Relaxed surfaces of CdTl2O2Cl4 (C2/m)

Miller indices refer to the conventional cell with roughly a = 13.0 Å, b = 3.7 Å, c = 8.4 Å, beta = 106.9°. A slab's termination, or an adsorbate's site, needn't be the most stable one. Unless it was free, the lattice is the bulk crystal's, which may come from another functional.

A (20-3) slab (4 Cd, 16 Cl, 8 O and 8 Tl atoms), relaxed in r2SCAN+rVV10 with the first 18 atoms held:
36
Lattice="3.6657 0 0 1.8329 19.0885 0 0 0 28.9188" pbc="T T F"
Cd 3.666 0.83 11.829
Tl 1.833 15.814 12.236
Cl 1.833 13.184 12.833
O 1.833 17.958 12.876
Cl 1.833 9.58 13.206
Cl 1.833 5.081 13.269
Cl 1.833 1.478 13.642
O 3.666 15.792 13.599
Tl 3.666 17.936 14.24
Cd 3.666 13.832 14.646
Tl 3.666 9.728 15.052
Cl 3.666 7.097 15.65
O 3.666 11.871 15.693
Cl 3.666 3.494 16.023
Cl 1.833 18.083 16.086
O 1.833 9.706 16.416
Cl 1.833 14.48 16.459
Tl 1.833 11.85 17.056
Cl 3.666 6.998 7.256
Cl 3.666 2.809 7.579
Cd 1.833 6.855 8.933
Tl 1.833 2.811 9.435
Cl 1.833 0.183 10.001
O 1.833 4.951 10.068
Cl 3.666 15.675 10.386
O 3.666 2.79 10.796
Cl 3.666 7.575 10.77
Tl 3.666 4.953 11.423
Cd 1.833 7.783 17.495
Tl 1.833 3.715 17.901
O 1.833 5.854 18.539
Cl 3.666 12.011 18.903
O 3.666 3.623 19.11
Cl 3.666 8.416 19.324
Tl 3.666 5.75 19.877
Cl 1.833 5.739 21.734
